Relaxed structures: P63/mmc C(0001) on Pnma FeB(110)

10 cells of C(0001) on 2 of FeB(110), with [1-100] along [001]; the film is strained by +1.1% and −4.4% in the plane and −0.4% along its normal. The learned potential PET-MAD placed the film on the substrate, for up to three pairs of terminations. DFT then relaxed up to 6 Å on each side of the interface, with the rest of the substrate held and the rest of the film rigid, and the same atoms of each slab alone.

The interface (B36C80Fe36), relaxed in r2SCAN+rVV10:
152
Lattice="4.0674 0 0 0 12.4098 0 0 0 38.4" pbc="T T F"
Fe 0.484 1.247 7.19
Fe 0.484 7.452 7.19
B 2.499 0.554 7.559
B 2.499 6.759 7.559
B 0.466 3.312 7.742
B 0.466 9.517 7.742
Fe 2.518 2.619 8.111
Fe 2.518 8.824 8.111
Fe 1.55 5.035 8.477
Fe 1.55 11.24 8.477
B 3.602 4.342 8.845
B 3.602 10.547 8.845
B 1.568 0.894 9.029
B 1.568 7.099 9.029
Fe 3.583 0.202 9.398
Fe 3.583 6.407 9.398
Fe 0.484 2.617 9.764
Fe 0.484 8.822 9.764
B 2.499 1.925 10.132
B 2.499 8.129 10.132
B 0.466 4.682 10.316
B 0.466 10.887 10.316
Fe 2.518 3.989 10.685
Fe 2.518 10.194 10.685
Fe 1.55 0.2 11.05
Fe 1.55 6.405 11.05
B 3.602 5.712 11.419
B 3.602 11.917 11.419
B 1.568 2.265 11.603
B 1.568 8.47 11.603
Fe 3.583 1.572 11.972
Fe 3.583 7.777 11.972
Fe 0.484 3.987 12.337
Fe 0.484 10.192 12.337
B 2.499 3.295 12.706
B 2.499 9.5 12.706
B 0.466 6.052 12.89
B 0.466 12.257 12.89
Fe 2.518 5.359 13.259
Fe 2.518 11.564 13.259
Fe 1.536 1.58 13.611
Fe 1.535 7.782 13.607
B 3.594 0.874 13.98
B 3.592 7.079 13.976
B 1.568 3.648 14.175
B 1.565 9.851 14.17
Fe 3.572 9.156 14.54
Fe 3.576 2.949 14.551
Fe 0.484 5.341 14.931
Fe 0.488 11.545 14.927
B 2.476 4.663 15.315
B 2.478 10.864 15.308
B 0.459 1.21 15.435
B 0.459 7.414 15.428
Fe 2.492 0.526 15.77
Fe 2.492 6.738 15.773
Fe 1.542 2.936 16.213
Fe 1.544 9.128 16.201
B 3.586 8.441 16.532
B 3.578 2.23 16.552
B 1.606 4.961 16.909
B 1.592 11.138 16.91
Fe 3.631 4.265 17.114
Fe 3.618 10.468 17.085
Fe 0.492 0.457 17.399
Fe 0.492 6.694 17.405
B 2.567 6.037 17.835
B 2.568 12.205 17.829
B 0.457 2.451 17.998
B 0.449 8.7 17.985
Fe 2.473 1.773 18.216
Fe 2.471 8.04 18.223
C 1.344 0.007 21.146
C 4.045 0.008 21.15
C 1.347 9.939 21.138
C 4.047 9.939 21.144
C 2.012 11.179 21.134
C 3.38 11.177 21.14
C 2.011 1.251 21.159
C 3.382 1.251 21.168
C 1.347 2.495 21.197
C 4.047 2.492 21.206
C 2.013 3.734 21.212
C 3.382 3.732 21.219
C 1.347 4.973 21.221
C 4.046 4.973 21.225
C 2.013 6.212 21.225
C 3.381 6.213 21.229
C 1.347 7.452 21.203
C 4.048 7.452 21.209
C 2.012 8.696 21.153
C 3.384 8.694 21.162
C 1.525 0.012 24.514
C 2.894 0.009 24.513
C 0.859 1.252 24.521
C 3.558 1.251 24.52
C 1.525 2.493 24.529
C 2.893 2.492 24.529
C 0.861 3.735 24.538
C 3.56 3.732 24.538
C 1.527 4.975 24.542
C 2.895 4.973 24.542
C 0.861 6.216 24.541
C 3.56 6.214 24.54
C 1.526 7.458 24.533
C 2.895 7.455 24.533
C 0.861 8.699 24.524
C 3.56 8.697 24.522
C 1.526 9.94 24.514
C 2.894 9.937 24.514
C 0.861 11.181 24.512
C 3.56 11.178 24.511
C 0.476 0.003 27.817
C 3.175 0.003 27.817
C 1.141 1.244 27.817
C 2.51 1.244 27.817
C 0.476 2.485 27.817
C 3.175 2.485 27.817
C 1.141 3.726 27.817
C 2.51 3.726 27.817
C 0.476 4.967 27.817
C 3.175 4.967 27.817
C 1.141 6.208 27.817
C 2.51 6.208 27.817
C 0.476 7.449 27.817
C 3.175 7.449 27.817
C 1.141 8.69 27.817
C 2.51 8.69 27.817
C 0.476 9.931 27.817
C 3.175 9.931 27.817
C 1.141 11.172 27.817
C 2.51 11.172 27.817
C 2.58 1.234 31.4
C 3.949 1.234 31.4
C 0.546 2.475 31.4
C 1.915 2.475 31.4
C 2.58 3.716 31.4
C 3.949 3.716 31.4
C 0.546 4.957 31.4
C 1.915 4.957 31.4
C 2.58 6.198 31.4
C 3.949 6.198 31.4
C 0.546 7.439 31.4
C 1.915 7.439 31.4
C 2.58 8.68 31.4
C 3.949 8.68 31.4
C 0.546 9.921 31.4
C 1.915 9.921 31.4
C 2.58 11.162 31.4
C 3.949 11.162 31.4
C 0.546 12.403 31.4
C 1.915 12.403 31.4

The strained slab of P63/mmc C(0001) alone (C80), relaxed in r2SCAN+rVV10:
80
Lattice="4.0674 0 0 0 12.4098 0 0 0 24" pbc="T T F"
C 2.05 1.186 6.929
C 3.417 1.188 6.927
C 0.019 2.428 6.928
C 1.386 2.428 6.933
C 2.052 3.669 6.929
C 3.419 3.669 6.926
C 0.017 4.911 6.93
C 1.385 4.909 6.931
C 2.051 6.152 6.929
C 3.419 6.152 6.927
C 0.016 7.395 6.93
C 1.384 7.394 6.931
C 2.048 8.635 6.928
C 3.415 8.636 6.928
C 0.015 9.875 6.929
C 1.381 9.876 6.931
C 2.049 11.115 6.929
C 3.416 11.115 6.927
C 0.014 12.356 6.93
C 1.381 12.355 6.93
C 0.927 1.193 10.316
C 3.625 1.19 10.319
C 1.595 2.433 10.319
C 2.964 2.433 10.316
C 0.93 3.674 10.317
C 3.628 3.675 10.318
C 1.593 4.916 10.318
C 2.961 4.914 10.317
C 0.926 6.155 10.318
C 3.627 6.154 10.317
C 1.59 7.395 10.318
C 2.958 7.393 10.317
C 0.925 8.636 10.318
C 3.623 8.634 10.318
C 1.593 9.877 10.318
C 2.962 9.877 10.316
C 0.927 11.119 10.317
C 3.626 11.118 10.319
C 1.593 12.361 10.319
C 2.961 12.359 10.316
C 1.082 1.21 13.718
C 2.451 1.21 13.718
C 0.417 2.451 13.718
C 3.116 2.451 13.718
C 1.082 3.692 13.718
C 2.451 3.692 13.718
C 0.417 4.933 13.718
C 3.116 4.933 13.718
C 1.082 6.174 13.718
C 2.451 6.174 13.718
C 0.417 7.415 13.718
C 3.116 7.415 13.718
C 1.082 8.656 13.718
C 2.451 8.656 13.718
C 0.417 9.897 13.718
C 3.116 9.897 13.718
C 1.082 11.138 13.718
C 2.451 11.138 13.718
C 0.417 12.379 13.718
C 3.116 12.379 13.718
C 2.521 1.2 17.301
C 3.89 1.2 17.301
C 0.487 2.441 17.301
C 1.856 2.441 17.301
C 2.521 3.682 17.301
C 3.89 3.682 17.301
C 0.487 4.923 17.301
C 1.856 4.923 17.301
C 2.521 6.164 17.301
C 3.89 6.164 17.301
C 0.487 7.405 17.301
C 1.856 7.405 17.301
C 2.521 8.646 17.301
C 3.89 8.646 17.301
C 0.487 9.887 17.301
C 1.856 9.887 17.301
C 2.521 11.128 17.301
C 3.89 11.128 17.301
C 0.487 12.369 17.301
C 1.856 12.369 17.301

The interface (B36C80Fe36), relaxed in r2SCAN+rVV10:
152
Lattice="4.0674 0 0 0 12.4098 0 0 0 38.4" pbc="T T F"
B 0.466 3.312 7.33
B 0.466 9.517 7.33
Fe 2.518 2.619 7.699
Fe 2.518 8.824 7.699
Fe 1.55 5.035 8.065
Fe 1.55 11.24 8.065
B 3.602 4.342 8.434
B 3.602 10.547 8.434
B 1.568 0.894 8.617
B 1.568 7.099 8.617
Fe 3.583 0.202 8.986
Fe 3.583 6.407 8.986
Fe 0.484 2.617 9.352
Fe 0.484 8.822 9.352
B 2.499 1.925 9.72
B 2.499 8.129 9.72
B 0.466 4.682 9.904
B 0.466 10.887 9.904
Fe 2.518 3.989 10.273
Fe 2.518 10.194 10.273
Fe 1.55 0.2 10.639
Fe 1.55 6.405 10.639
B 3.602 5.712 11.007
B 3.602 11.917 11.007
B 1.568 2.265 11.191
B 1.568 8.47 11.191
Fe 3.583 1.572 11.56
Fe 3.583 7.777 11.56
Fe 0.484 3.987 11.925
Fe 0.484 10.192 11.925
B 2.499 3.295 12.294
B 2.499 9.5 12.294
B 0.466 6.052 12.478
B 0.466 12.257 12.478
Fe 2.518 5.359 12.847
Fe 2.518 11.564 12.847
Fe 1.55 1.57 13.212
Fe 1.55 7.775 13.212
B 3.602 0.877 13.581
B 3.602 7.082 13.581
B 1.565 3.639 13.761
B 1.57 9.846 13.76
Fe 3.57 2.944 14.143
Fe 3.577 9.146 14.133
Fe 0.49 5.357 14.495
Fe 0.495 11.561 14.497
B 2.501 4.668 14.878
B 2.509 10.874 14.879
B 0.485 1.21 15.049
B 0.497 7.415 15.042
Fe 2.517 0.536 15.404
Fe 2.529 6.732 15.395
Fe 1.527 2.949 15.774
Fe 1.555 9.155 15.773
B 3.649 8.45 16.146
B 3.638 2.244 16.163
B 1.556 5.027 16.357
B 1.561 11.231 16.356
Fe 3.562 4.335 16.734
Fe 3.585 10.539 16.737
Fe 0.488 0.481 17.035
Fe 0.499 6.685 17.023
B 2.525 6.054 17.469
B 2.521 12.249 17.47
B 0.47 8.694 17.698
Fe 2.459 1.86 17.771
B 0.417 2.498 17.759
Fe 2.503 8.093 17.789
Fe 1.539 4.217 18.271
Fe 1.618 10.423 18.278
B 3.469 3.495 18.701
B 3.606 9.708 18.689
C 3.899 9.928 20.405
C 3.285 3.722 20.461
C 1.871 3.731 20.645
C 1.251 9.935 20.57
C 1.897 11.188 20.726
C 3.261 11.199 20.748
C 1.228 0.021 20.836
C 1.227 4.983 20.766
C 3.928 4.991 20.774
C 1.899 8.698 20.827
C 3.259 8.682 20.833
C 3.922 0.006 20.867
C 1.888 1.246 20.869
C 3.263 1.25 20.894
C 1.223 2.496 20.862
C 3.932 2.478 20.859
C 1.897 6.225 20.871
C 3.272 6.214 20.895
C 1.236 7.45 20.894
C 3.929 7.457 20.919
C 1.516 0.006 24.147
C 2.885 0.007 24.148
C 1.513 2.489 24.146
C 2.882 2.488 24.145
C 0.85 3.732 24.141
C 3.549 3.728 24.139
C 1.517 4.972 24.145
C 2.886 4.97 24.144
C 0.853 8.694 24.147
C 3.552 8.695 24.148
C 1.516 9.936 24.14
C 2.885 9.934 24.141
C 0.85 11.176 24.141
C 3.548 11.176 24.142
C 0.851 1.247 24.151
C 3.55 1.248 24.15
C 0.85 6.212 24.152
C 3.549 6.213 24.152
C 1.517 7.452 24.153
C 2.885 7.455 24.154
C 1.261 0.013 27.491
C 3.96 0.013 27.491
C 1.926 1.254 27.491
C 3.295 1.254 27.491
C 1.261 2.495 27.491
C 3.96 2.495 27.491
C 1.926 3.736 27.491
C 3.295 3.736 27.491
C 1.261 4.977 27.491
C 3.96 4.977 27.491
C 1.926 6.218 27.491
C 3.295 6.218 27.491
C 1.261 7.459 27.491
C 3.96 7.459 27.491
C 1.926 8.7 27.491
C 3.295 8.7 27.491
C 1.261 9.941 27.491
C 3.96 9.941 27.491
C 1.926 11.182 27.491
C 3.295 11.182 27.491
C 1.331 0.003 31.074
C 2.7 0.003 31.074
C 0.666 1.244 31.074
C 3.364 1.244 31.074
C 1.331 2.485 31.074
C 2.7 2.485 31.074
C 0.666 3.726 31.074
C 3.364 3.726 31.074
C 1.331 4.967 31.074
C 2.7 4.967 31.074
C 0.666 6.208 31.074
C 3.364 6.208 31.074
C 1.331 7.449 31.074
C 2.7 7.449 31.074
C 0.666 8.69 31.074
C 3.364 8.69 31.074
C 1.331 9.931 31.074
C 2.7 9.931 31.074
C 0.666 11.172 31.074
C 3.364 11.172 31.074
